Relaxed surfaces of LiSi3GeAs4 (Pbam)

Miller indices refer to the conventional cell with roughly a = 7.6 Å, b = 29.1 Å, c = 3.7 Å. A slab's termination, or an adsorbate's site, needn't be the most stable one. Unless it was free, the lattice is the bulk crystal's, which may come from another functional.

A (110) slab (32 As, 8 Ge, 8 Li and 24 Si atoms), relaxed in r2SCAN+rVV10:
72
Lattice="3.6948 0 0 0 30.1595 0 0 0 27.5138" pbc="T T F"
As 0 8.41 6.65
As 1.847 5.071 7.174
As 1.847 22.877 7.331
As 0 19.469 7.609
Si 0 6.418 7.847
Ge 1.847 9.516 7.861
As 0 2.071 8.209
Li 1.847 12.028 8.277
As 1.847 16.37 8.295
Si 0 21.741 8.295
Li 1.847 27.337 8.283
Si 1.847 3.434 8.886
Si 1.847 18.679 8.893
Ge 1.847 24.873 8.876
Si 0 15.615 9.584
As 0 13.284 9.671
As 1.847 29.24 9.877
Si 0 0.547 10.006
Si 0 7.12 10.055
As 1.847 8.574 10.265
As 0 24.521 10.519
Si 0 22.186 10.559
Si 1.847 4.169 11.115
Si 1.847 19.156 11.193
Ge 1.847 12.83 11.311
As 0 5.506 11.792
Si 0 16.095 11.845
As 1.847 21.445 11.851
Si 0 1.257 12.202
Li 1.847 10.297 12.201
Li 1.847 25.499 12.219
Ge 1.847 28.155 12.202
As 0 18.371 12.483
As 1.847 14.939 12.767
As 1.847 2.57 12.89
As 0 29.381 13.347
As 0 10.327 14.167
As 1.847 6.978 14.624
As 1.847 24.769 14.747
As 0 21.337 15.031
Si 0 8.291 15.312
Ge 1.847 11.553 15.312
Li 1.847 14.209 15.295
Li 1.847 29.411 15.312
As 0 4.042 15.721
As 1.847 18.263 15.662
Si 0 23.613 15.669
Ge 1.847 26.878 16.202
Si 1.847 20.552 16.321
Si 1.847 5.379 16.398
As 0 15.187 16.995
Si 0 17.522 16.955
As 1.847 0.974 17.249
Si 0 2.428 17.459
Si 0 9.001 17.508
As 1.847 10.468 17.637
As 0 26.424 17.843
Si 0 24.093 17.93
Si 1.847 6.115 18.628
Ge 1.847 14.835 18.637
Si 1.847 21.029 18.621
Li 1.847 12.371 19.231
Si 0 17.967 19.219
As 1.847 23.338 19.219
Li 1.847 27.68 19.237
As 0 7.478 19.304
Ge 1.847 0.032 19.652
Si 0 3.131 19.667
As 0 20.239 19.905
As 1.847 16.831 20.183
As 1.847 4.477 20.339
As 0 1.139 20.864

A (010) slab (16 As, 4 Ge, 4 Li and 12 Si atoms), relaxed in r2SCAN+rVV10:
36
Lattice="3.6948 0 0 0 7.5892 0 0 0 41.0361" pbc="T T F"
Ge 1.847 3.975 6.919
As 0 5.459 7.803
Li 1.847 7.258 7.962
As 1.847 2.101 8.725
Si 0 2.696 10.064
Si 0 5.001 10.09
As 1.847 6.08 11.131
As 0 1.562 12.14
Si 1.847 2.638 13.196
Si 1.847 4.982 13.251
As 0 6.063 14.309
As 1.847 1.528 15.303
Si 0 2.609 16.327
Si 0 4.917 16.386
As 1.847 5.523 17.736
As 0 2.103 18.598
Li 1.847 0.229 19.022
Ge 1.847 3.575 19.413
Ge 1.847 7.37 21.623
Li 1.847 4.024 22.014
As 0 5.897 22.438
As 1.847 1.728 23.3
Si 0 1.123 24.65
Si 0 6.404 24.709
As 1.847 5.323 25.733
As 0 2.268 26.727
Si 1.847 1.188 27.785
Si 1.847 6.432 27.84
As 0 5.356 28.896
As 1.847 2.285 29.906
Si 0 1.206 30.946
Si 0 6.491 30.972
As 1.847 5.896 32.311
Li 1.847 3.464 33.074
As 0 1.664 33.233
Ge 1.847 0.18 34.117

A (041) slab (64 As, 16 Ge, 16 Li and 48 Si atoms), relaxed in r2SCAN+rVV10 with the first 44 atoms held:
144
Lattice="7.5892 0 0 0 32.7174 0 0 0 27.2069" pbc="T T F"
As 1.556 12.027 11.452
As 2.238 28.386 11.452
As 2.13 8.143 11.557
As 1.665 24.502 11.557
As 5.925 1.539 12.354
As 5.459 17.898 12.354
As 6.033 14.014 12.458
As 5.351 30.373 12.458
As 6.1 10.354 12.676
As 5.283 26.713 12.676
As 5.557 6.571 12.831
As 5.826 22.93 12.831
Li 3.633 2.677 12.93
Li 0.162 19.036 12.93
Ge 0.299 3.02 13.104
Ge 3.496 19.378 13.104
Si 2.561 15.777 13.351
Si 4.868 15.854 13.39
Si 1.234 32.136 13.351
Si 6.516 32.213 13.39
Si 2.623 12.148 13.584
Si 4.966 12.224 13.623
Si 1.171 28.507 13.584
Si 6.418 28.583 13.623
Si 2.721 8.518 13.817
Si 1.073 24.877 13.817
Si 5.029 8.595 13.856
Si 6.355 24.954 13.856
Ge 4.094 4.994 14.103
Ge 7.29 21.353 14.103
Li 7.428 5.336 14.277
Li 3.956 21.695 14.277
As 1.763 1.442 14.376
As 2.032 17.801 14.376
As 1.489 14.018 14.531
As 2.306 30.377 14.531
As 1.556 10.358 14.749
As 2.238 26.717 14.749
As 2.13 6.474 14.853
As 1.665 22.833 14.853
As 5.459 16.229 15.65
As 5.925 32.588 15.65
As 6.033 12.345 15.755
As 5.351 28.703 15.755
Si 5.496 11.312 6.732
Si 5.888 27.671 6.732
Ge 4.434 9 7.284
Ge 6.95 25.358 7.284
As 0.264 3.21 7.443
As 3.531 19.569 7.443
Si 3.671 15.675 7.578
Si 0.123 32.033 7.578
As 1.657 1.168 7.796
Si 3.557 11.888 7.813
As 2.138 17.527 7.796
Si 0.237 28.247 7.813
As 2.177 13.845 7.968
As 1.618 30.203 7.968
Li 7.288 10.062 8.217
Li 4.095 26.421 8.217
As 2.259 10 8.285
As 1.536 26.359 8.285
As 5.719 15.698 8.927
As 5.665 32.056 8.927
As 5.99 3.125 9.053
As 5.394 19.484 9.053
As 5.608 12.028 9.226
As 5.776 28.386 9.226
As 5.622 8.31 9.442
As 5.761 24.668 9.442
Li 3.7 4.322 9.645
Ge 0.401 4.567 9.576
Li 0.094 20.681 9.645
Ge 3.394 20.925 9.576
Si 1.278 1.098 10.114
Si 2.517 17.456 10.114
Si 6.569 1.153 10.15
Si 4.815 17.512 10.15
Si 2.578 13.876 10.309
Si 1.217 30.235 10.309
Si 4.901 14.006 10.368
Si 6.482 30.365 10.368
Si 2.717 10.177 10.565
Si 5.003 10.208 10.612
Si 1.078 26.536 10.565
Si 6.38 26.567 10.612
Ge 4.114 6.719 10.743
Ge 7.27 23.077 10.743
Li 7.469 6.95 10.8
Li 3.915 23.309 10.8
As 1.813 3.14 11.083
As 1.982 19.498 11.083
As 1.39 15.712 11.254
As 2.405 32.071 11.254
As 6.199 8.66 15.953
As 5.184 25.018 15.953
As 5.607 4.874 16.124
As 5.776 21.232 16.124
Li 3.674 1.063 16.407
Li 0.121 17.422 16.407
Ge 0.319 1.295 16.464
Ge 3.476 17.654 16.464
Si 2.586 14.164 16.595
Si 4.872 14.195 16.642
Si 1.209 30.522 16.595
Si 6.512 30.554 16.642
Si 2.688 10.366 16.839
Si 1.107 26.724 16.839
Si 5.011 10.496 16.898
Si 6.373 26.855 16.898
Si 2.774 6.861 17.056
Si 5.072 6.916 17.093
Si 1.02 23.219 17.056
Si 6.312 23.275 17.093
Ge 4.196 3.447 17.631
Li 7.495 3.691 17.562
Ge 7.188 19.805 17.631
Li 3.889 20.05 17.562
As 1.967 16.063 17.765
As 1.828 32.421 17.765
As 1.981 12.345 17.981
As 1.813 28.703 17.981
As 2.196 4.888 18.154
As 1.599 21.247 18.154
As 1.87 8.674 18.28
As 1.925 25.033 18.28
As 5.33 14.372 18.922
As 6.053 30.731 18.922
Li 0.301 14.31 18.99
Li 3.494 30.669 18.99
As 5.412 10.528 19.239
As 5.971 26.886 19.239
As 5.451 6.845 19.411
Si 4.032 12.484 19.394
As 5.932 23.204 19.411
Si 7.352 28.843 19.394
Si 3.918 8.698 19.629
Si 7.466 25.056 19.629
As 4.059 4.803 19.764
As 7.325 21.162 19.764
Ge 3.156 15.372 19.923
Ge 0.639 31.731 19.923
Si 2.093 13.06 20.475
Si 1.701 29.419 20.475

A (141) slab (64 As, 16 Ge, 16 Li and 48 Si atoms), relaxed in r2SCAN+rVV10 with the first 60 atoms held:
144
Lattice="8.4408 0 0 -1.9714 32.0714 0 0 0 25.6337" pbc="T T F"
Li 2.458 30.504 10.623
Ge -0.9 14.842 10.728
Si 5.139 7.951 10.821
As 0.865 12.976 10.822
As 3.194 25.232 10.875
As 2.324 21.674 11.047
As 4.518 28.927 11.008
Si 4.418 4.393 11.073
As 0.572 9.073 11.146
As 4.119 10.064 11.237
As -0.032 29.746 11.204
As 6.968 1.893 11.299
As 5.415 13.662 11.311
As -0.176 5.49 11.373
As 2.004 17.88 11.406
As 3.371 6.482 11.464
Si -0.475 11.161 11.537
As 5.894 18.699 11.603
As -0.353 25.952 11.563
As -1.222 22.394 11.736
As 3.078 2.579 11.788
Si 7.245 7.604 11.789
Ge 4.843 0.712 11.883
Si 6.493 4.053 12.028
Li -0.486 17.122 11.987
Si 4.241 26.898 12.193
Li 2.925 13.721 12.264
Si 3.344 23.376 12.368
Ge 6.284 30.081 12.478
Si 2.479 19.848 12.557
Si 6.316 26.401 13.077
Ge 2.511 16.168 13.156
Si 5.451 22.873 13.266
Li 7.841 0.457 13.37
Si 4.554 19.351 13.44
Si 4.274 10.125 13.605
Li 0.841 29.127 13.647
Si 3.521 6.574 13.844
As 7.688 11.599 13.846
Ge 5.923 13.466 13.751
As 1.576 23.856 13.898
As 2.901 27.551 14.031
Si 2.801 3.017 14.097
As 0.707 20.297 14.071
As 7.396 7.696 14.17
As -1.65 28.37 14.227
As 5.351 0.516 14.323
As 2.501 8.688 14.261
As 3.798 12.285 14.334
As 6.648 4.114 14.396
As 0.386 16.503 14.43
As 1.753 5.105 14.487
Si 6.348 9.785 14.56
As 4.277 17.322 14.626
As 6.471 24.576 14.586
As 1.46 1.202 14.811
Si 5.628 6.227 14.813
As 5.601 21.017 14.759
Ge 1.255 31.407 14.906
Li 6.337 15.746 15.01
As 1.759 6.559 6.868
As 2.904 10.15 7.11
Si -0.834 25.884 7.153
As 3.006 14.201 7.422
Si 6.751 22.294 7.507
Si 1.233 8.673 7.599
Si 1.953 12.18 7.57
Si 0.215 29.535 7.667
As 0.485 2.898 7.758
Li 2.879 4.327 7.812
Si 0.231 5.131 7.806
Ge 5.656 18.399 7.774
As 5.247 26.486 7.75
As 4.429 22.952 7.947
As 6.404 30.16 7.877
As 1.463 31.375 7.932
Li 4.086 31.661 7.857
Ge 1.359 15.826 8.019
As -0.872 14.77 8.146
As 0.867 27.343 8.21
As 6.636 11.129 8.337
As -0.057 23.874 8.314
As 3.504 19.356 8.354
As -1.085 20.155 8.509
As 5.955 7.715 8.596
Si -0.037 12.664 8.607
Ge 6.699 2.065 8.797
As 5.242 4.139 8.826
Li 1.098 18.515 8.813
Li 4.959 15.203 8.909
Si 7.836 9.156 8.962
Si 6.976 5.689 9.231
Si 5.871 28.232 9.197
Si 4.988 24.773 9.372
Ge -0.542 31.517 9.497
Si 4.103 21.258 9.554
Ge 4.179 17.562 10.103
Si -0.513 27.763 10.086
Si -1.376 24.248 10.236
Li 1.012 2.036 10.274
Si 6.153 20.725 10.445
Si 5.903 11.48 10.596
Si 4.864 2.698 15.038
Si 2.641 25.524 15.189
Li 1.314 12.142 15.36
Si 1.73 22.001 15.398
Si 0.867 18.486 15.548
Ge 4.616 28.688 15.53
Ge 0.896 14.732 16.137
Si 4.692 24.991 16.08
Si 3.806 21.476 16.262
Si 3.79 8.489 16.403
Si 2.924 18.017 16.437
Si 2.93 5.022 16.672
Li 3.836 31.047 16.725
As 5.525 10.039 16.807
Ge 4.067 12.113 16.837
Li -0.744 27.735 16.821
Si 2.362 1.514 17.027
As 4.811 6.463 17.037
As 1.439 26.094 17.125
As 4.13 3.049 17.297
As 0.412 22.375 17.32
As 5.291 26.893 17.279
As -0.513 18.907 17.424
As 1.226 31.48 17.488
Ge -1.005 30.424 17.615
As 7.332 14.874 17.702
As 4.366 23.297 17.686
Si 2.095 9.047 17.828
Li -0.554 9.851 17.822
Li 4.708 14.588 17.776
As 2.391 16.09 17.757
As 1.841 11.28 17.876
As 3.548 19.763 17.884
Ge 3.139 27.85 17.86
Si 1.093 5.505 18.035
Si 0.139 16.714 17.967
Si 0.373 1.998 18.064
Si 2.044 23.956 18.127
As 5.789 32.048 18.211
As 7.862 4.028 18.524
Si 1.188 20.366 18.48
As 0.567 7.619 18.766

A (131) slab (64 As, 16 Ge, 16 Li and 48 Si atoms), relaxed in r2SCAN+rVV10 with the first 54 atoms held:
144
Lattice="8.4408 0 0 -3.5888 30.8435 0 0 0 26.76" pbc="T T F"
As 4.518 2.914 11.011
As -0.032 3.748 11.126
As 1.106 8.685 11.226
Si 2.582 25.539 11.226
As -0.395 30.067 11.241
Si 4.521 10.176 11.321
Ge 0.54 22.344 11.256
Ge 2.872 6.837 11.504
As -1.264 26.543 11.761
As 8.088 0.007 11.855
Ge 3.952 19.713 12.113
Si 2.302 16.374 12.295
Si 4.241 1.011 12.39
Ge 6.284 4.206 12.36
As 5.717 17.865 12.39
As 3.63 27.327 12.376
As -1.585 22.802 12.49
As 2.305 23.636 12.605
As 1.827 18.595 12.809
Si 1.55 12.864 12.881
Si -0.245 28.366 12.908
Li 5.87 6.729 13.009
As 5.424 14.012 13.095
As 0.53 15.008 13.088
Li 4.366 22.105 13.142
Si 6.316 0.603 13.318
Si 4.377 16.129 13.279
Si -1.11 24.874 13.442
Si 0.829 9.348 13.481
Li 0.841 3.372 13.618
As 4.676 10.469 13.672
As -0.218 11.465 13.665
Li -0.663 18.748 13.751
Si 3.656 12.613 13.879
Si 1.862 27.954 13.852
As 3.379 6.882 13.951
As 2.901 1.84 14.155
As 6.791 2.674 14.27
As -0.511 7.612 14.37
Ge -1.078 21.27 14.4
Si 0.965 24.466 14.37
As -2.013 28.993 14.384
Si 2.904 9.103 14.465
Ge 1.255 5.764 14.647
As -2.882 25.469 14.905
As 2.882 29.777 14.999
Ge 2.334 18.639 15.257
Si 0.685 15.3 15.439
Ge 4.666 3.133 15.504
As 4.1 16.791 15.534
As 2.013 26.253 15.519
Si -0.965 30.781 15.534
As 5.238 21.729 15.634
As 0.688 22.563 15.749
As -0.623 12.806 6.837
Si 6.49 10.935 7.058
As 6.835 8.721 7.22
Li 4.023 5.576 7.528
As 3.872 13.666 7.515
Si 0.121 3.239 7.573
As 1.41 5.049 7.625
As 6.329 3.839 7.748
Si 6.201 14.066 7.844
Si 3.055 26.722 7.825
As 5.25 0.137 8.025
As 2.919 9.873 8.064
Si 3.956 30.373 8.139
Si 4.582 11.505 8.171
Ge 4.644 8.023 8.303
As 0.862 1.104 8.376
Li 1.208 20.213 8.366
As 0.767 27.49 8.526
Ge 1.97 23.067 8.644
Si 3.916 17.393 8.78
As 4.728 28.291 8.802
Ge -0.587 5.408 9.223
As -1.234 19.074 9.228
Si 5.857 2.077 9.278
Ge 5.552 20.738 9.332
As -0.139 23.987 9.349
As 3.683 24.792 9.301
As 3.415 19.563 9.616
Li 7.387 9.041 9.749
Si 3.195 14.049 9.786
As -1.429 15.123 9.81
Li -2.619 23.316 9.843
Si 1.364 29.369 9.805
As 2.175 16.161 9.928
Si 5.874 17.262 10.034
Si 7.902 1.685 10.243
As 6.008 11.574 10.182
Li 2.386 4.46 10.284
Si 2.466 10.386 10.337
Si 0.515 25.993 10.326
As 1.449 12.539 10.487
Si 3.468 29.033 10.712
As 5.061 7.955 10.806
Si 5.278 13.758 10.782
Li 0.514 19.724 11.003
Li 4.692 5.753 15.757
Si -0.072 11.719 15.978
As 0.145 17.521 15.954
Si -1.85 27.287 16.048
As 3.757 12.938 16.273
Si 2.74 15.09 16.423
Si 1.103 30.327 16.434
Li 2.82 21.017 16.476
Si -2.695 23.792 16.517
As -0.802 13.902 16.578
Si -0.668 8.215 16.726
As 3.031 9.315 16.832
Li 7.825 2.16 16.917
As 6.635 10.353 16.95
Si 2.011 11.427 16.974
Li 6.26 16.435 17.011
Si 0.253 26.951 16.955
As 1.791 5.914 17.144
As 5.345 1.49 17.411
Ge -0.346 4.738 17.428
As 1.523 0.684 17.459
As 6.44 6.403 17.532
Ge 5.793 20.068 17.537
Si -0.651 23.4 17.482
Si 1.29 8.083 17.98
As -3.11 28.029 17.958
Ge 3.236 2.41 18.116
As 0.851 28.83 18.234
Li 3.998 5.263 18.394
As 4.344 24.372 18.384
Ge 0.562 17.453 18.457
Si 0.624 13.971 18.589
Si -2.339 25.947 18.621
As 2.287 15.604 18.696
As -0.044 25.34 18.735
Si -0.995 11.41 18.916
Si -1.437 29.598 18.935
As -1.123 21.637 19.012
As 3.796 20.428 19.135
As 1.334 11.81 19.245
Li 1.183 19.901 19.232
Si 5.086 22.237 19.187
As -1.629 16.756 19.54
Si -1.284 14.541 19.702
As 5.829 12.671 19.923

A (131) slab (64 As, 16 Ge, 16 Li and 48 Si atoms), relaxed in r2SCAN+rVV10 with the first 54 atoms held:
144
Lattice="8.4408 0 0 -3.5888 30.8435 0 0 0 26.76" pbc="T T F"
As 4.518 2.914 11.011
As -0.032 3.748 11.126
As 1.106 8.685 11.226
Si 2.582 25.539 11.226
As -0.395 30.067 11.241
Si 4.521 10.176 11.321
Ge 0.54 22.344 11.256
Ge 2.872 6.837 11.504
As -1.264 26.543 11.761
As 8.088 0.007 11.855
Ge 3.952 19.713 12.113
Si 2.302 16.374 12.295
Si 4.241 1.011 12.39
Ge 6.284 4.206 12.36
As 5.717 17.865 12.39
As 3.63 27.327 12.376
As -1.585 22.802 12.49
As 2.305 23.636 12.605
As 1.827 18.595 12.809
Si 1.55 12.864 12.881
Si -0.245 28.366 12.908
Li 5.87 6.729 13.009
As 5.424 14.012 13.095
As 0.53 15.008 13.088
Li 4.366 22.105 13.142
Si 6.316 0.603 13.318
Si 4.377 16.129 13.279
Si -1.11 24.874 13.442
Si 0.829 9.348 13.481
Li 0.841 3.372 13.618
As 4.676 10.469 13.672
As -0.218 11.465 13.665
Li -0.663 18.748 13.751
Si 3.656 12.613 13.879
Si 1.862 27.954 13.852
As 3.379 6.882 13.951
As 2.901 1.84 14.155
As 6.791 2.674 14.27
As -0.511 7.612 14.37
Ge -1.078 21.27 14.4
Si 0.965 24.466 14.37
As -2.013 28.993 14.384
Si 2.904 9.103 14.465
Ge 1.255 5.764 14.647
As -2.882 25.469 14.905
As 2.882 29.777 14.999
Ge 2.334 18.639 15.257
Si 0.685 15.3 15.439
Ge 4.666 3.133 15.504
As 4.1 16.791 15.534
As 2.013 26.253 15.519
Si -0.965 30.781 15.534
As 5.238 21.729 15.634
As 0.688 22.563 15.749
As -0.621 12.797 6.836
Si 6.491 10.929 7.063
As 6.83 8.713 7.213
Li 4.029 5.555 7.538
As 3.874 13.662 7.515
Si 0.129 3.243 7.577
As 1.412 5.061 7.636
As 6.335 3.847 7.756
Si 6.205 14.059 7.841
Si 3.065 26.738 7.823
As 5.25 0.142 8.025
As 2.918 9.87 8.064
Si 3.967 30.375 8.062
Si 4.584 11.5 8.174
Ge 4.641 8.017 8.302
As 0.866 1.111 8.378
As 0.774 27.497 8.527
Li 1.185 20.315 8.552
Ge 1.979 23.081 8.666
Si 3.922 17.394 8.84
As 4.734 28.311 8.812
Ge -0.584 5.411 9.232
As -1.222 19.048 9.207
Si 5.86 2.077 9.278
Ge 5.575 20.725 9.328
As 3.691 24.804 9.301
As -0.138 23.993 9.354
As 3.431 19.574 9.614
Li 7.386 8.968 9.746
Si 3.197 14.045 9.785
As -1.42 15.104 9.814
Li -2.617 23.316 9.83
Si 1.37 29.38 9.805
As 2.166 16.155 9.927
Si 5.905 17.248 10.042
Si 7.905 1.682 10.238
As 6.013 11.569 10.184
Li 2.384 4.454 10.28
Si 2.466 10.386 10.337
Si 0.517 26.002 10.326
As 1.45 12.538 10.487
Si 3.471 29.031 10.71
As 5.059 7.955 10.809
Si 5.278 13.75 10.783
Li 0.264 19.73 11.163
Li 4.942 5.746 15.597
Si -0.072 11.727 15.977
As 0.147 17.521 15.951
Si -1.854 27.29 16.05
As 3.756 12.939 16.273
Si 2.74 15.091 16.423
Si 1.101 30.318 16.434
Li 2.822 21.023 16.48
Si -2.699 23.794 16.522
As -0.807 13.908 16.576
Si -0.699 8.229 16.718
As 3.04 9.322 16.833
Li 7.823 2.16 16.93
As 6.626 10.373 16.946
Si 2.009 11.432 16.975
Li 6.261 16.509 17.014
Si 0.247 26.94 16.955
As 1.775 5.903 17.146
As 5.344 1.483 17.406
Ge -0.368 4.752 17.432
As 1.515 0.672 17.459
Ge 5.791 20.065 17.528
Si -0.654 23.4 17.482
As 6.428 6.428 17.553
Si 1.284 8.082 17.92
As -3.117 28.009 17.948
Ge 3.227 2.396 18.094
Li 4.021 5.161 18.208
As 0.843 28.823 18.233
As 4.34 24.366 18.382
Ge 0.565 17.459 18.458
Si 0.623 13.977 18.586
As 2.288 15.607 18.696
As -0.044 25.334 18.735
Si -2.349 25.945 18.698
Si -0.999 11.417 18.919
Si -1.448 29.582 18.937
As -1.129 21.629 19.004
As 3.794 20.416 19.124
As 1.332 11.815 19.245
Li 1.177 19.922 19.222
Si 5.077 22.233 19.183
As -1.624 16.763 19.547
Si -1.285 14.548 19.697
As 5.828 12.68 19.924

A (111) slab (64 As, 16 Ge, 16 Li and 48 Si atoms), relaxed in r2SCAN+rVV10 with the first 50 atoms held:
144
Lattice="8.4408 0 0 1.6173 29.3775 0 0 0 27.4782" pbc="T T F"
Si 6.316 2.258 11.325
Ge 1.255 7.584 11.519
As 3.807 14.933 11.538
Si 8.373 13.765 11.574
Si 4.961 28.539 11.584
As 6.791 4.485 11.811
As 2.901 3.646 11.877
As 7.511 23.854 12.3
As 3.621 23.014 12.367
As 6.605 12.566 12.64
Si 2.039 13.734 12.603
Si 7.068 28.338 12.593
Ge 9.158 19.915 12.659
As 1.576 0.09 12.891
Ge 4.666 5.197 12.919
Si 7.653 10.459 12.913
As 3.059 11.595 12.859
Si 4.097 25.242 12.853
Li 4.252 7.8 13.012
Li 9.572 22.473 13.153
As 6.471 0.987 13.324
As 2.482 18.17 13.325
Si 2.624 2.082 13.631
Si 7.508 16.693 13.552
As 7.033 18.973 13.578
Si 6.171 25.042 13.847
As 1.762 8.151 13.9
Si 1.287 10.431 13.926
As 6.313 8.954 14.153
As 2.324 26.136 14.154
Li 7.664 4.651 14.326
Li 4.543 19.324 14.466
Si 4.698 1.882 14.625
As 5.736 15.529 14.619
Si 1.142 16.664 14.565
Ge 4.129 21.926 14.559
As 7.219 27.034 14.587
Ge 8.078 7.208 14.819
As 2.19 14.557 14.839
Si 6.756 13.39 14.875
Si 3.344 28.163 14.885
As 5.174 4.109 15.112
As 1.283 3.27 15.178
As 5.894 23.478 15.601
As 2.004 22.639 15.667
As 4.988 12.191 15.94
Si 8.862 13.358 15.904
Si 5.451 27.962 15.894
Ge 7.54 19.54 15.959
Si 2.479 24.866 16.154
Si 5.472 1.864 6.914
As 4.902 8.703 6.967
As 1.461 9.977 7.494
As 6.372 27.095 7.523
Si 3.74 10.466 7.696
As 8.851 26.977 7.687
Li 2.409 5.223 7.902
Si 1.642 13.955 8.039
As 1.096 16.334 7.988
Li 8.356 20.554 8.134
Si 7.241 2.695 8.228
As 8.337 4.71 8.165
Ge 2.855 7.953 8.232
As 5.161 15.554 8.229
Ge 7.558 23.003 8.291
As 4.599 3.688 8.42
Si 3.369 16.866 8.391
Si 6.654 29.34 8.42
As 5.319 23.653 8.922
As 9.172 24.771 8.91
As 8.281 12.992 9.328
Si 3.64 14.041 9.251
Ge 6.337 5.437 9.411
Li 5.899 8.281 9.409
As 4.673 11.841 9.424
Si 5.827 25.86 9.545
Si 8.614 28.701 9.478
As 3.088 0.493 9.642
Si 0.873 10.882 9.623
Li 2.748 23.159 9.811
As 3.795 18.639 9.947
As 8.147 1.393 10.006
Ge 2.038 20.425 10.108
Si 9.071 16.936 10.249
As 8.386 19.15 10.249
Si 4.207 2.428 10.36
As 3.422 8.512 10.683
Si 2.937 10.792 10.668
Si 7.813 25.52 10.679
Li 0.764 4.918 10.771
As 7.947 9.338 10.829
As 3.944 26.546 10.825
Ge 5.781 22.385 11.135
Li 5.976 19.695 11.157
As 7.285 15.847 11.325
Si 2.686 17.005 11.307
As 8.905 27.441 11.456
As 9.948 29.06 16.022
Si 6.109 10.118 16.171
As 1.51 11.276 16.153
Ge 3.014 4.739 16.343
Li 2.819 7.429 16.321
As 9.288 17.786 16.649
As 4.851 0.577 16.653
Li 8.03 22.206 16.707
Si 0.982 1.603 16.799
Si 5.858 16.331 16.811
As 5.373 18.612 16.795
Si 4.587 24.696 17.118
As 8.849 7.973 17.23
Si 8.165 10.187 17.229
Ge 6.757 6.698 17.37
As 5 8.485 17.531
As 9.089 25.731 17.473
Li 6.047 3.965 17.668
As 5.707 26.631 17.836
Si 2.968 1.263 17.933
Si 7.922 16.242 17.855
Si 1.798 27.8 18
As 4.122 15.282 18.054
Li 2.896 18.843 18.069
Ge 2.458 21.687 18.067
Si 5.155 13.082 18.227
As 8.955 14.132 18.15
As 8.064 2.352 18.568
As 3.476 3.471 18.557
Si 5.426 10.258 19.087
As 4.195 23.436 19.058
Si 3.758 27.161 19.058
Ge 1.236 4.121 19.188
As 3.633 11.57 19.249
Ge 5.94 19.17 19.246
Li 0.438 6.57 19.344
As 8.899 22.414 19.313
Si 1.554 24.428 19.251
Si 7.153 13.168 19.439
As 7.699 10.79 19.49
Li 6.386 21.901 19.577
As 8.385 0.147 19.792
Si 5.055 16.658 19.782
As 2.423 0.028 19.955
As 7.334 17.147 19.984
As 3.892 18.421 20.511
Si 3.323 25.259 20.564
